Relaxed surfaces of Cu2SeTeBa2Sr2MgScO5F (P4/nmm)

Miller indices refer to the conventional cell with roughly a = 4.1 Å, c = 31.7 Å. A slab's termination, or an adsorbate's site, needn't be the most stable one. Unless it was free, the lattice is the bulk crystal's, which may come from another functional.

A (001) slab (4 Ba, 4 Cu, 2 F, 2 Mg, 10 O, 2 Sc, 2 Se, 4 Sr and 2 Te atoms), relaxed in r2SCAN+rVV10:
32
Lattice="4.0971 0 0 0 4.0971 0 0 0 45.1861" pbc="T T F"
O 1.024 1.024 7.549
Ba 3.073 3.073 7.728
Sc 1.024 1.024 9.511
O 3.073 1.024 9.83
O 1.024 3.073 9.83
Sr 3.073 3.073 11.376
Te 1.024 1.024 13.048
Cu 3.073 1.024 14.696
Cu 1.024 3.073 14.696
Se 3.073 3.073 16.13
Ba 1.024 1.024 17.725
Mg 3.073 3.073 19.434
O 3.073 1.024 19.49
O 1.024 3.073 19.49
Sr 1.024 1.024 21.145
F 3.073 1.024 22.593
F 1.024 3.073 22.593
Sr 3.073 3.073 24.042
O 3.073 1.024 25.696
O 1.024 3.073 25.696
Mg 1.024 1.024 25.752
Ba 3.073 3.073 27.461
Se 1.024 1.024 29.057
Cu 3.073 1.024 30.491
Cu 1.024 3.073 30.491
Te 3.073 3.073 32.138
Sr 1.024 1.024 33.81
O 3.073 1.024 35.357
O 1.024 3.073 35.357
Sc 3.073 3.073 35.675
Ba 1.024 1.024 37.458
O 3.073 3.073 37.637

A (103) slab (12 Ba, 12 Cu, 6 F, 6 Mg, 30 O, 6 Sc, 6 Se, 12 Sr and 6 Te atoms), relaxed in r2SCAN+rVV10 with the first 41 atoms held:
96
Lattice="4.0971 0 0 0 34.0587 0 0 0 29.319" pbc="T T F"
O 3.073 14.347 12.172
Sc 3.073 31.472 12.209
O 1.024 31.753 12.317
Sr 3.073 9.411 12.458
O 1.024 26.666 12.545
Se 1.024 4.136 12.613
Ba 1.024 15.948 12.791
F 1.024 10.745 12.974
Sr 3.073 22.399 13.091
Te 3.073 0.561 13.427
Ba 1.024 29.074 13.477
O 1.024 23.797 13.632
Mg 1.024 7.07 13.749
O 3.073 7.143 13.777
Cu 3.073 18.681 13.849
Cu 1.024 2.07 14.01
O 1.024 13.608 14.082
Mg 3.073 13.681 14.11
O 3.073 31.013 14.228
Te 1.024 20.19 14.432
Ba 3.073 25.736 14.382
Sr 1.024 32.411 14.769
F 3.073 10.006 14.885
Ba 3.073 4.804 15.068
Se 3.073 16.616 15.246
O 3.073 28.144 15.314
Sr 1.024 11.34 15.401
O 3.073 23.057 15.542
O 1.024 6.404 15.687
Sc 1.024 23.338 15.65
Cu 1.024 17.942 15.759
Cu 3.073 1.33 15.921
O 3.073 12.869 15.993
Sc 3.073 29.994 16.03
O 1.024 30.274 16.138
Sr 3.073 7.933 16.279
Se 1.024 2.657 16.434
O 1.024 25.187 16.366
Ba 1.024 14.469 16.612
F 1.024 9.267 16.795
Sr 3.073 20.92 16.912
O 3.073 26.04 7.805
Sc 1.024 26.479 8.092
O 1.024 28.134 9.052
Sr 3.073 23.963 9.214
Te 3.073 2.319 9.263
O 1.024 25.281 9.701
Ba 1.024 30.571 9.739
O 1.024 14.913 10.206
Mg 3.073 15.116 10.341
Te 1.024 21.667 10.291
O 3.073 32.333 10.306
Cu 1.024 3.068 10.491
Cu 3.073 20.238 10.628
Ba 3.073 27.25 10.602
Sr 1.024 33.909 10.761
F 3.073 11.426 11.065
Ba 3.073 6.257 11.175
Se 3.073 18.032 11.377
Sr 1.024 12.795 11.544
O 3.073 29.612 11.517
O 3.073 24.549 11.659
O 1.024 7.736 11.814
Sc 1.024 24.801 11.818
Cu 3.073 2.654 11.903
Cu 1.024 19.338 11.911
Ba 1.024 27.556 17.267
Te 3.073 33.121 17.333
O 1.024 22.503 17.528
Mg 1.024 5.635 17.591
O 3.073 5.751 17.629
Cu 3.073 17.416 17.584
Cu 1.024 0.686 17.985
O 1.024 12.134 17.974
Mg 3.073 12.262 17.971
Ba 3.073 24.215 18.134
O 3.073 29.584 18.15
Te 1.024 18.792 18.441
F 3.073 8.607 18.665
Sr 1.024 30.9 18.655
O 3.073 26.707 18.801
Ba 3.073 3.356 18.995
Cu 1.024 16.388 19.093
Sr 1.024 9.836 19.183
Se 3.073 15.12 19.246
O 1.024 4.992 19.506
Cu 3.073 0.267 19.598
Sc 3.073 28.365 19.756
O 3.073 11.485 19.878
O 1.024 28.8 20.028
Sr 3.073 6.544 20.117
Se 1.024 1.112 20.449
Ba 1.024 12.929 20.485
F 1.024 7.867 20.622
Mg 1.024 4.232 21.357
O 3.073 4.431 21.483

A (102) slab (12 Ba, 12 Cu, 6 F, 6 Mg, 30 O, 6 Sc, 6 Se, 12 Sr and 6 Te atoms), relaxed in r2SCAN+rVV10 with the first 40 atoms held:
96
Lattice="4.0971 0 0 0 32.8034 0 0 0 28.1517" pbc="T T F"
Sc 3.073 0.257 11.893
O 1.024 16.56 11.867
Mg 3.073 16.636 11.887
O 1.024 0.548 11.968
O 3.073 26.115 12.217
Mg 1.024 10.027 12.298
O 3.073 10.103 12.317
Sc 1.024 26.405 12.292
Te 3.073 3.525 12.736
Se 3.073 19.682 12.673
O 1.024 28.326 12.787
Cu 1.024 21.059 13.028
Cu 1.024 5.091 13.14
F 3.073 13.075 13.084
Sr 1.024 14.46 13.441
Ba 1.024 30.826 13.432
Sr 3.073 24.151 13.826
Ba 3.073 7.93 13.872
O 3.073 16.048 13.851
O 3.073 0.036 13.952
O 1.024 25.603 14.2
Sr 1.024 1.488 14.326
O 1.024 9.591 14.301
Ba 1.024 17.709 14.279
Sr 3.073 11.179 14.71
Ba 3.073 27.617 14.72
Cu 3.073 20.548 15.012
Cu 3.073 4.58 15.124
F 1.024 12.564 15.068
Te 1.024 22.114 15.416
O 3.073 30.116 15.365
Se 1.024 5.957 15.479
O 1.024 15.536 15.834
Mg 3.073 15.612 15.854
Sc 3.073 32.037 15.86
O 1.024 32.328 15.935
O 3.073 25.091 16.184
Mg 1.024 9.003 16.265
O 3.073 9.08 16.284
Sc 1.024 25.382 16.259
O 1.024 17.319 7.865
Mg 3.073 17.515 7.963
O 3.073 27.12 8.183
Te 3.073 4.802 8.431
Sc 1.024 27.579 8.402
Se 3.073 20.782 8.509
F 3.073 14.018 9.145
O 1.024 29.339 9.163
Cu 1.024 21.716 9.253
Sr 1.024 15.398 9.489
Cu 1.024 5.688 9.568
Ba 1.024 31.857 9.552
Ba 3.073 8.935 9.829
Sr 3.073 25.185 9.788
O 3.073 0.879 9.901
O 3.073 17 9.894
O 1.024 26.561 10.137
Sr 1.024 2.506 10.167
Ba 1.024 18.706 10.195
O 1.024 10.458 10.297
Sr 3.073 12.208 10.774
Ba 3.073 28.662 10.789
Cu 3.073 21.464 10.912
Cu 3.073 5.457 11.013
F 1.024 13.499 11.158
Te 1.024 23.156 11.372
O 3.073 31.126 11.424
Se 1.024 7.021 11.539
Se 3.073 18.618 16.613
O 1.024 27.317 16.728
Te 3.073 2.483 16.78
F 3.073 12.14 16.994
Cu 1.024 20.182 17.139
Cu 1.024 4.175 17.24
Sr 1.024 13.431 17.378
Ba 1.024 29.78 17.363
O 3.073 15.181 17.854
Ba 3.073 6.933 17.957
Sr 3.073 23.133 17.984
O 3.073 31.882 18.015
O 1.024 8.64 18.257
Ba 1.024 16.704 18.323
O 1.024 24.76 18.25
Sr 1.024 0.454 18.363
Cu 3.073 19.951 18.584
Ba 3.073 26.585 18.6
Sr 3.073 10.242 18.662
Cu 3.073 3.923 18.899
F 1.024 11.621 19.006
O 3.073 29.104 18.988
Se 1.024 4.857 19.643
Te 1.024 20.837 19.721
Sc 3.073 30.863 19.749
O 1.024 31.323 19.968
Mg 1.024 8.124 20.189
O 3.073 8.32 20.286

A (001) slab (8 Ba, 8 Cu, 4 F, 4 Mg, 20 O, 4 Sc, 4 Se, 8 Sr and 4 Te atoms), relaxed in r2SCAN+rVV10 with the first 34 atoms held:
64
Lattice="4.0971 0 0 0 4.0971 0 0 0 76.9496" pbc="T T F"
F 3.073 1.024 22.593
F 1.024 3.073 22.593
Sr 3.073 3.073 24.023
Mg 1.024 1.024 25.741
O 3.073 1.024 25.663
O 1.024 3.073 25.663
Ba 3.073 3.073 27.379
Se 1.024 1.024 28.888
Cu 3.073 1.024 30.31
Cu 1.024 3.073 30.31
Te 3.073 3.073 31.927
Sr 1.024 1.024 33.503
O 3.073 1.024 35.002
O 1.024 3.073 35.002
Sc 3.073 3.073 35.303
Ba 1.024 1.024 37.082
O 3.073 3.073 37.286
O 1.024 1.024 39.663
Ba 3.073 3.073 39.868
Sc 1.024 1.024 41.647
O 3.073 1.024 41.948
O 1.024 3.073 41.948
Sr 3.073 3.073 43.447
Te 1.024 1.024 45.022
Cu 3.073 1.024 46.64
Cu 1.024 3.073 46.64
Se 3.073 3.073 48.062
Ba 1.024 1.024 49.571
Mg 3.073 3.073 51.208
O 3.073 1.024 51.287
O 1.024 3.073 51.287
Sr 1.024 1.024 52.926
F 3.073 1.024 54.357
F 1.024 3.073 54.357
O 1.024 1.024 7.549
Ba 3.073 3.073 7.728
Sc 1.024 1.024 9.511
O 3.073 1.024 9.83
O 1.024 3.073 9.83
Sr 3.073 3.073 11.376
Te 1.024 1.024 13.048
Cu 3.073 1.024 14.696
Cu 1.024 3.073 14.696
Se 3.073 3.073 16.13
Ba 1.024 1.024 17.725
Mg 3.073 3.073 19.434
O 3.073 1.024 19.49
O 1.024 3.073 19.49
Sr 1.024 1.024 21.145
Sr 3.073 3.073 55.805
Mg 1.024 1.024 57.515
O 3.073 1.024 57.46
O 1.024 3.073 57.46
Ba 3.073 3.073 59.225
Se 1.024 1.024 60.82
Cu 3.073 1.024 62.254
Cu 1.024 3.073 62.254
Te 3.073 3.073 63.901
Sr 1.024 1.024 65.573
O 3.073 1.024 67.12
O 1.024 3.073 67.12
Sc 3.073 3.073 67.439
Ba 1.024 1.024 69.222
O 3.073 3.073 69.4
